Relaxed structures from a DFT study of SiMe2Cl2 adsorbed on α-cristobalite SiO2(101) with 2.4 OSiMe3 and 2.4 OH per nm²

They can include metastable forms and reference structures, such as a clean host or a free molecule. Learned potentials proposed many of the starting structures, and made any amorphous part.

A slab (C14Cl2H54O64Si37), relaxed in r2SCAN+rVV10 with the first 40 atoms held:
171
Lattice="12.8567 0 0 -2.0524 12.6918 0 0 0 33" pbc="T T F"
H 7.08 2.814 5
H 3.353 5.987 5
H -0.375 9.16 5
H 8.755 12.333 5
H 1.73 0.184 5.474
H 10.859 3.357 5.474
H 7.132 6.53 5.474
H 3.405 9.703 5.474
O 5.86 1.102 6.332
O 2.133 4.275 6.332
O 11.262 7.448 6.332
O 7.535 10.621 6.332
Si 6.589 2.542 6.355
Si 2.862 5.715 6.355
Si -0.866 8.888 6.355
Si 8.264 12.061 6.355
Si 2.254 0.294 6.843
O 9.267 0.518 6.773
Si 11.383 3.467 6.843
O 5.539 3.691 6.773
Si 7.656 6.64 6.843
O 1.812 6.864 6.773
Si 3.929 9.813 6.843
O 10.941 10.037 6.773
O 0 2.816 6.898
O 9.129 5.989 6.898
O 5.402 9.162 6.898
O 1.675 12.335 6.898
Si 5.232 0.017 7.345
O 2.383 1.84 7.29
Si 1.505 3.19 7.345
O 11.512 5.013 7.29
Si 10.634 6.363 7.345
O 7.785 8.186 7.29
Si 6.907 9.536 7.345
O 4.058 11.358 7.29
O 7.806 2.577 7.414
O 4.078 5.75 7.414
O 0.351 8.923 7.414
O 9.48 12.096 7.414
Si 9.105 1.724 7.832
Si 5.377 4.892 7.846
Si 1.648 8.067 7.842
O 10.411 2.672 7.865
O 6.681 5.846 7.866
O 2.957 9.015 7.866
Si 10.778 11.234 7.854
O -0.773 12.188 7.865
O 5.278 0.621 8.842
O 1.546 3.8 8.846
O 10.682 7.005 8.827
O 6.907 10.15 8.851
O 8.885 1.126 9.306
O 5.183 4.296 9.332
O 1.429 7.482 9.328
O 10.581 10.641 9.345
O 9.61 5.06 10.185
Si 4.844 0.171 10.329
O 0.523 1.859 10.274
Si 1.142 3.349 10.344
Si 10.254 6.54 10.312
O 5.861 8.227 10.28
O 2.139 11.385 10.259
Si 6.5 9.711 10.354
O 11.111 0.587 10.638
Si 9.614 1.168 10.741
O 7.381 3.77 10.73
O 3.623 6.921 10.684
Si 5.867 4.321 10.795
Si 2.124 7.505 10.783
O -0.111 10.092 10.773
Si -1.622 10.659 10.827
O 3.733 1.199 10.886
O 0.022 4.35 10.941
O 9.144 7.549 10.906
O 5.406 10.712 11.008
Si 8.884 4.071 11.244
O 6.121 0.232 11.313
Si 12.568 0.88 11.28
O 9.694 2.676 11.327
O 2.422 3.417 11.326
O 11.534 6.563 11.289
Si 5.092 7.218 11.286
O 7.787 9.753 11.322
Si 1.383 10.404 11.31
O 5.91 5.829 11.393
O 2.194 9.006 11.394
O -1.555 12.168 11.415
O 8.746 0.241 11.72
Si 3.65 2.498 11.845
O 5.011 3.367 11.768
Si -0.087 5.685 11.85
O 1.268 6.563 11.765
O 10.354 9.729 11.808
Si 9.003 8.844 11.873
Si 5.329 12.083 11.873
O 8.938 4.705 12.736
O 12.474 1.508 12.772
O 5.032 7.815 12.795
O 1.403 11.031 12.806
H 12.117 2.396 12.876
H 8.453 5.519 12.899
H 4.628 8.679 12.922
H 0.952 11.867 12.966
O 3.421 1.998 13.354
O -0.31 5.272 13.386
O 8.71 8.341 13.363
H 7.873 2.264 13.515
H -0.113 8.333 13.51
O 5.171 11.806 13.452
H 11.046 7.958 13.781
H 10.105 0.464 14.041
H 6.205 1.902 13.961
H 3.642 5.042 13.964
H 6.7 6.122 14.193
C -0.825 7.936 14.241
H 6.366 9.886 14.22
C 7.241 1.85 14.303
H 0.859 3.434 14.486
H 5.122 4.225 14.474
Si 7.744 0.099 14.706
C 4.072 4.391 14.73
Si 3.216 2.74 14.832
Si -0.332 6.222 14.763
H 2.097 6.699 14.826
Si 8.009 8.116 14.85
C 9.596 0.016 14.896
H 8.208 5.604 14.988
C 7.417 6.355 14.986
H 7.915 11.689 15.008
H 0.986 1.778 15.078
H -0.846 8.626 15.086
H 1.582 9.148 15.098
C 6.545 9.244 15.081
H 7.347 2.506 15.172
C 1.394 2.786 15.181
H 5.636 8.665 15.257
H 2.541 10.605 15.3
H 10.334 5.325 15.478
C 1.361 6.294 15.524
H 4.041 4.933 15.678
H 9.899 0.576 15.786
C 2.07 9.78 15.839
H 3.781 0.635 15.947
H 1.708 5.317 15.852
C 11.333 5.38 15.914
H 6.875 6.251 15.931
H 6.711 9.888 15.946
H 9.678 9.509 16.036
C 4.033 1.683 16.123
H 5.117 1.786 16.126
H 11.669 4.355 16.096
Cl -0.573 11.53 16.05
H 1.191 3.129 16.199
H 10.093 7.804 16.189
C 9.262 8.506 16.166
H 3.764 12.3 16.169
H 2.847 9.199 16.342
C 4.844 12.199 16.255
H 1.33 6.948 16.399
H 5.069 11.155 16.472
H 11.265 5.887 16.879
H 7.217 0.109 17.11
H 3.662 1.947 17.117
H 8.775 8.476 17.145
Si 0.849 10.423 17.062
Cl -0.154 8.846 17.952
H 2.128 12.285 18.039
C 1.569 11.434 18.43
H 2.25 10.816 19.019
H 0.784 11.805 19.089

A slab (C14Cl2H54O64Si37), relaxed in r2SCAN+rVV10 with the first 40 atoms held:
171
Lattice="12.8567 0 0 -2.0524 12.6918 0 0 0 33" pbc="T T F"
H 7.08 2.814 5
H 3.353 5.987 5
H -0.375 9.16 5
H 8.755 12.333 5
H 1.73 0.184 5.474
H 10.859 3.357 5.474
H 7.132 6.53 5.474
H 3.405 9.703 5.474
O 5.86 1.102 6.332
O 2.133 4.275 6.332
O 11.262 7.448 6.332
O 7.535 10.621 6.332
Si 6.589 2.542 6.355
Si 2.862 5.715 6.355
Si -0.866 8.888 6.355
Si 8.264 12.061 6.355
Si 2.254 0.294 6.843
O 9.267 0.518 6.773
Si 11.383 3.467 6.843
O 5.539 3.691 6.773
Si 7.656 6.64 6.843
O 1.812 6.864 6.773
Si 3.929 9.813 6.843
O 10.941 10.037 6.773
O 0 2.816 6.898
O 9.129 5.989 6.898
O 5.402 9.162 6.898
O 1.675 12.335 6.898
Si 5.232 0.017 7.345
O 2.383 1.84 7.29
Si 1.505 3.19 7.345
O 11.512 5.013 7.29
Si 10.634 6.363 7.345
O 7.785 8.186 7.29
Si 6.907 9.536 7.345
O 4.058 11.358 7.29
O 7.806 2.577 7.414
O 4.078 5.75 7.414
O 0.351 8.923 7.414
O 9.48 12.096 7.414
Si 9.106 1.723 7.832
Si 5.377 4.893 7.841
Si 1.647 8.066 7.844
O 10.411 2.672 7.864
O 6.682 5.846 7.865
O 2.956 9.014 7.866
Si 10.777 11.233 7.857
O -0.774 12.187 7.866
O 5.249 0.64 8.838
O 1.559 3.798 8.844
O 10.692 6.996 8.837
O 6.904 10.161 8.843
O 8.899 1.121 9.307
O 5.185 4.29 9.323
O 1.428 7.481 9.33
O 10.582 10.634 9.347
O 9.694 5.013 10.182
O 5.918 8.185 10.243
O 2.189 11.355 10.233
Si 4.885 0.146 10.331
O 0.609 1.818 10.279
Si 1.207 3.317 10.344
Si 10.31 6.502 10.328
Si 6.535 9.676 10.341
O 11.162 0.608 10.601
O 3.648 6.931 10.64
Si 9.649 1.14 10.732
O 7.427 3.79 10.662
O -0.089 10.084 10.736
Si 5.905 4.305 10.768
Si 2.143 7.492 10.777
Si -1.606 10.634 10.823
O 3.783 1.115 11.012
O 0.086 4.295 10.971
O 9.197 7.48 10.972
O 5.439 10.641 11.042
O 6.209 0.203 11.245
Si 8.918 4.049 11.227
Si 12.611 0.864 11.274
O 9.694 2.638 11.348
O 2.516 3.39 11.283
O 11.599 6.514 11.296
Si 5.116 7.203 11.253
O 7.852 9.722 11.261
Si 1.404 10.393 11.28
O 5.913 5.803 11.389
O 2.194 8.987 11.405
O -1.548 12.135 11.43
O 8.826 0.157 11.696
O 5.103 3.307 11.738
O 1.321 6.527 11.766
O 10.397 9.682 11.813
Si 3.719 2.484 11.877
Si -0.025 5.637 11.869
Si 9.03 8.813 11.884
Si 5.382 12.043 11.859
O 8.946 4.697 12.713
O 5.056 7.825 12.749
O 12.512 1.498 12.764
O 1.399 11.068 12.758
H 1.131 11.992 12.814
H 12.166 2.391 12.859
H 8.422 5.489 12.871
H 4.649 8.688 12.863
O 3.482 2.115 13.423
H 7.963 2.171 13.359
O -0.224 5.199 13.401
O 8.664 8.384 13.381
O 5.176 11.81 13.435
H 2.779 5.244 13.562
H 4.508 4.91 13.735
H -0.277 8.189 13.667
H 10.867 7.787 13.792
H 6.292 2.012 13.911
H 6.649 6.074 13.982
H 10.105 0.32 14.135
C 7.335 1.874 14.201
C 3.54 4.849 14.238
H 6.257 9.888 14.201
C -1.04 7.751 14.319
H -1.373 10.589 14.519
H -0.625 12.187 14.497
Si 7.701 0.117 14.698
H 0.772 3.195 14.698
Si 3.24 3.087 14.77
Si -0.543 6.031 14.814
C 7.272 6.316 14.847
Si 7.871 8.081 14.812
H 8.07 5.58 14.941
H 7.556 2.565 15.019
H 10.157 4.857 15.015
C 6.419 9.223 15.048
C 7.484 12.653 14.996
H 3.595 5.508 15.106
H 2.242 10.665 15.105
C -1.056 11.423 15.148
H -1.126 8.383 15.204
H 5.503 8.65 15.2
H 1.398 9.125 15.242
H 7.8 11.63 15.204
H 1.331 1.651 15.338
C 1.51 2.727 15.351
H 1.744 6.777 15.391
H 10.919 11.855 15.626
C 11.009 5.027 15.675
H 6.63 6.203 15.726
C 1.685 10.024 15.789
H 9.82 0.576 15.855
H 5.449 3.131 15.878
H 11.424 4.048 15.936
C 0.954 6.221 15.899
H 6.575 9.845 15.931
H 3.589 12.381 15.988
C 4.479 2.681 16.093
H 4.619 1.61 16.231
C 9.051 8.37 16.217
H 9.489 9.37 16.175
C 4.659 12.292 16.182
H 1.372 5.28 16.253
H 9.867 7.651 16.254
H 1.341 3.073 16.372
Si 0.174 10.877 16.416
H 4.857 11.257 16.462
H 10.658 5.491 16.599
H 2.329 9.738 16.622
H 0.652 6.806 16.774
H 6.941 0.235 17.042
H 4.127 3.087 17.046
H 8.502 8.297 17.16
Cl 0.745 12.533 17.51
Cl -0.757 9.605 17.757

A slab (C14Cl2H54O64Si37), relaxed in r2SCAN+rVV10 with the first 40 atoms held:
171
Lattice="12.8567 0 0 -2.0524 12.6918 0 0 0 33" pbc="T T F"
H 7.08 2.814 5
H 3.353 5.987 5
H -0.375 9.16 5
H 8.755 12.333 5
H 1.73 0.184 5.474
H 10.859 3.357 5.474
H 7.132 6.53 5.474
H 3.405 9.703 5.474
O 5.86 1.102 6.332
O 2.133 4.275 6.332
O 11.262 7.448 6.332
O 7.535 10.621 6.332
Si 6.589 2.542 6.355
Si 2.862 5.715 6.355
Si -0.866 8.888 6.355
Si 8.264 12.061 6.355
Si 2.254 0.294 6.843
O 9.267 0.518 6.773
Si 11.383 3.467 6.843
O 5.539 3.691 6.773
Si 7.656 6.64 6.843
O 1.812 6.864 6.773
Si 3.929 9.813 6.843
O 10.941 10.037 6.773
O 0 2.816 6.898
O 9.129 5.989 6.898
O 5.402 9.162 6.898
O 1.675 12.335 6.898
Si 5.232 0.017 7.345
O 2.383 1.84 7.29
Si 1.505 3.19 7.345
O 11.512 5.013 7.29
Si 10.634 6.363 7.345
O 7.785 8.186 7.29
Si 6.907 9.536 7.345
O 4.058 11.358 7.29
O 7.806 2.577 7.414
O 4.078 5.75 7.414
O 0.351 8.923 7.414
O 9.48 12.096 7.414
Si 9.106 1.722 7.835
Si 5.376 4.892 7.847
Si 1.648 8.069 7.839
O 10.41 2.673 7.866
O 6.682 5.845 7.866
O 2.957 9.016 7.865
Si 10.777 11.234 7.852
O -0.775 12.19 7.867
O 5.273 0.643 8.832
O 10.685 7.005 8.826
O 6.928 10.151 8.849
O 1.52 3.787 8.854
O 8.904 1.111 9.307
O 5.175 4.307 9.337
O 1.429 7.49 9.325
O 10.58 10.625 9.336
O 9.576 5.097 10.209
O 2.047 11.455 10.232
Si 4.794 0.221 10.312
Si 10.224 6.576 10.31
O 5.824 8.255 10.263
Si 6.476 9.732 10.343
O 0.435 1.937 10.357
Si 1.09 3.414 10.37
O 11.078 0.561 10.738
O 3.602 6.932 10.712
Si 9.59 1.18 10.764
O 7.355 3.783 10.752
Si 5.848 4.349 10.806
Si 2.117 7.557 10.782
O 9.104 7.609 10.846
O -0.132 10.063 10.803
Si -1.633 10.66 10.82
O 3.701 1.277 10.851
O 0.014 4.479 10.926
O 5.372 10.76 10.931
O 6.054 0.252 11.317
Si 12.551 0.884 11.33
O 9.671 2.696 11.308
O 2.378 3.477 11.345
Si 8.863 4.088 11.258
O 11.476 6.639 11.321
Si 5.077 7.247 11.286
O 2.229 9.074 11.344
Si 1.363 10.441 11.298
O 5.905 5.864 11.387
O 7.725 9.771 11.363
O -1.537 12.181 11.37
O 8.675 0.287 11.737
Si 3.608 2.553 11.84
O 4.969 3.425 11.79
O 1.224 6.686 11.79
O 10.306 9.775 11.813
Si 5.274 12.098 11.839
Si -0.118 5.786 11.868
Si 8.97 8.865 11.86
O 12.506 1.55 12.804
O 8.909 4.703 12.758
O 5.04 7.859 12.791
O 1.399 11.069 12.795
H 8.44 5.527 12.915
H 4.607 8.709 12.918
H 1.063 11.961 12.925
O 3.374 2.01 13.338
O 8.72 8.309 13.343
O -0.317 5.421 13.417
O 5.101 11.745 13.401
H 7.528 2.215 13.53
H 12.333 0.998 13.571
H -0.082 8.515 13.6
H 11.078 8.158 13.919
H 5.881 1.765 13.964
H 6.634 6.104 14.095
H 9.805 0.749 14.154
H 3.818 5.005 14.151
H 6.406 9.889 14.174
C 6.914 1.761 14.312
C -0.776 8.101 14.338
H 0.878 3.564 14.366
H 5.22 4.056 14.641
H 2.162 6.891 14.631
Si 7.515 0.042 14.698
Si 3.172 2.704 14.84
Si -0.247 6.372 14.78
Si 7.983 8.068 14.806
C 9.362 0.142 14.948
C 4.177 4.272 14.878
C 7.318 6.334 14.917
H 7.802 11.86 14.942
H 8.087 5.562 14.972
C 1.364 2.968 15.138
C 6.601 9.286 15.06
H 0.862 2 15.175
H 6.986 2.409 15.19
H -0.738 8.758 15.211
H 5.672 8.774 15.318
C 1.499 6.515 15.415
H 10.5 5.406 15.637
Cl 10.851 11.981 15.619
H 1.907 5.576 15.782
H 6.726 6.263 15.835
H 9.59 0.637 15.896
H 4.145 4.746 15.862
H 6.849 9.966 15.876
H 3.543 11.817 15.943
H 3.315 0.512 15.972
C 11.522 5.495 16.011
H 4.856 1.366 16.113
C 3.775 1.493 16.12
H 1.203 3.448 16.107
H 10.042 7.615 16.146
H 9.675 9.339 16.07
H 11.9 4.48 16.155
H 1.523 7.237 16.237
C 9.235 8.343 16.155
C 4.595 11.998 16.172
H 5.037 11.046 16.463
H 11.496 5.987 16.986
H 4.641 12.671 17.033
H 3.489 1.849 17.114
H 8.727 8.273 17.122
H 8.135 11.518 17.505
Si 10.406 12.46 17.588
Cl 11.874 1.741 17.658
H 1.944 0.201 18.179
H 9.277 10.376 18.228
C 8.992 11.427 18.174
H -0.561 11.216 18.516
C -0.901 12.253 18.568
H 8.689 11.76 19.168
H -1.075 12.511 19.615

A slab (C14Cl2H54O64Si37), relaxed in r2SCAN+rVV10 with the first 40 atoms held:
171
Lattice="12.8567 0 0 -2.0524 12.6918 0 0 0 33" pbc="T T F"
H 7.08 2.814 5
H 3.353 5.987 5
H -0.375 9.16 5
H 8.755 12.333 5
H 1.73 0.184 5.474
H 10.859 3.357 5.474
H 7.132 6.53 5.474
H 3.405 9.703 5.474
O 5.86 1.102 6.332
O 2.133 4.275 6.332
O 11.262 7.448 6.332
O 7.535 10.621 6.332
Si 6.589 2.542 6.355
Si 2.862 5.715 6.355
Si -0.866 8.888 6.355
Si 8.264 12.061 6.355
Si 2.254 0.294 6.843
O 9.267 0.518 6.773
Si 11.383 3.467 6.843
O 5.539 3.691 6.773
Si 7.656 6.64 6.843
O 1.812 6.864 6.773
Si 3.929 9.813 6.843
O 10.941 10.037 6.773
O 0 2.816 6.898
O 9.129 5.989 6.898
O 5.402 9.162 6.898
O 1.675 12.335 6.898
Si 5.232 0.017 7.345
O 2.383 1.84 7.29
Si 1.505 3.19 7.345
O 11.512 5.013 7.29
Si 10.634 6.363 7.345
O 7.785 8.186 7.29
Si 6.907 9.536 7.345
O 4.058 11.358 7.29
O 7.806 2.577 7.414
O 4.078 5.75 7.414
O 0.351 8.923 7.414
O 9.48 12.096 7.414
Si 9.105 1.724 7.831
Si 5.377 4.892 7.846
Si 1.648 8.067 7.842
O 10.412 2.671 7.865
O 6.681 5.846 7.865
O 2.957 9.015 7.866
Si 10.778 11.234 7.854
O -0.773 12.188 7.865
O 5.275 0.621 8.842
O 1.549 3.8 8.845
O 10.683 7.003 8.828
O 6.905 10.152 8.851
O 8.883 1.128 9.306
O 5.184 4.298 9.333
O 1.427 7.482 9.327
O 10.58 10.64 9.344
O 9.602 5.06 10.183
Si 4.84 0.178 10.331
O 0.521 1.859 10.272
Si 1.14 3.35 10.342
Si 10.248 6.539 10.31
O 5.852 8.233 10.275
O 2.132 11.392 10.267
Si 6.493 9.715 10.354
O 11.109 0.589 10.636
Si 9.611 1.169 10.741
O 7.375 3.771 10.741
O 3.618 6.921 10.69
Si 5.862 4.326 10.8
Si 2.12 7.508 10.784
O -0.115 10.092 10.777
Si -1.625 10.66 10.828
O 3.732 1.21 10.886
O 0.017 4.353 10.929
O 9.139 7.551 10.9
O 5.401 10.717 11.008
Si 8.88 4.072 11.246
O 6.118 0.239 11.312
Si 12.565 0.881 11.278
O 9.692 2.678 11.327
O 2.414 3.421 11.33
O 11.524 6.56 11.294
Si 5.088 7.224 11.286
O 7.779 9.752 11.323
Si 1.378 10.407 11.315
O 5.909 5.836 11.392
O 2.19 9.008 11.393
O -1.56 12.169 11.414
O 8.744 0.242 11.719
O 5.001 3.379 11.775
Si -0.091 5.683 11.843
O 1.26 6.567 11.765
O 10.348 9.73 11.807
Si 3.643 2.504 11.851
Si 8.997 8.844 11.869
Si 5.324 12.089 11.874
O 8.942 4.711 12.736
O 12.47 1.51 12.769
O 5.034 7.826 12.793
O 1.396 11.024 12.816
H 12.111 2.396 12.875
H 8.445 5.518 12.9
H 4.624 8.687 12.918
H 0.963 11.867 12.981
O 3.411 1.999 13.356
O -0.308 5.257 13.378
O 8.71 8.334 13.36
H 7.831 2.271 13.505
H -0.134 8.288 13.515
O 5.163 11.814 13.452
H 11.018 7.926 13.758
H 10.081 0.537 14.034
H 6.171 1.901 13.975
H 3.575 5.04 13.976
H 6.655 6.137 14.116
C -0.861 7.904 14.237
H 6.364 9.889 14.184
C 7.212 1.856 14.303
H 0.833 3.409 14.499
H 5.072 4.254 14.484
Si 7.731 0.11 14.709
C 4.019 4.397 14.741
Si 3.197 2.727 14.843
Si -0.384 6.184 14.763
Si 7.979 8.104 14.831
C 9.588 0.051 14.877
C 7.344 6.356 14.936
H 2.039 6.676 14.927
H 7.926 11.727 14.948
H 8.12 5.59 14.97
H 0.97 1.747 15.072
H -0.895 8.614 15.064
H 1.593 9.139 15.095
C 6.555 9.277 15.065
H 7.324 2.515 15.169
C 1.372 2.756 15.187
H 5.637 8.731 15.291
H 10.268 5.258 15.382
H 2.537 10.594 15.37
C 1.278 6.267 15.595
H 3.978 4.935 15.691
H 9.89 0.584 15.784
H 1.618 5.293 15.941
C 11.25 5.309 15.856
H 6.762 6.26 15.858
C 2.056 9.752 15.869
H 6.761 9.952 15.896
H 3.791 0.628 15.971
H 11.591 4.282 16.015
Cl -0.603 11.482 16.041
C 4.026 1.682 16.13
H 5.109 1.798 16.131
H 9.678 9.421 16.063
H 1.167 3.083 16.21
H 10.037 7.694 16.168
C 9.233 8.428 16.168
H 3.778 12.327 16.233
C 4.859 12.2 16.265
H 2.82 9.164 16.382
H 1.214 6.925 16.466
H 5.064 11.147 16.456
H 11.139 5.777 16.837
H 7.276 0.081 17.122
H 3.659 1.94 17.127
H 8.739 8.385 17.143
Si 0.778 10.334 17.065
H -0.698 8.37 17.313
C -0.137 9.017 17.989
Cl 1.678 11.537 18.479
H 0.56 8.405 18.565
H -0.844 9.475 18.683
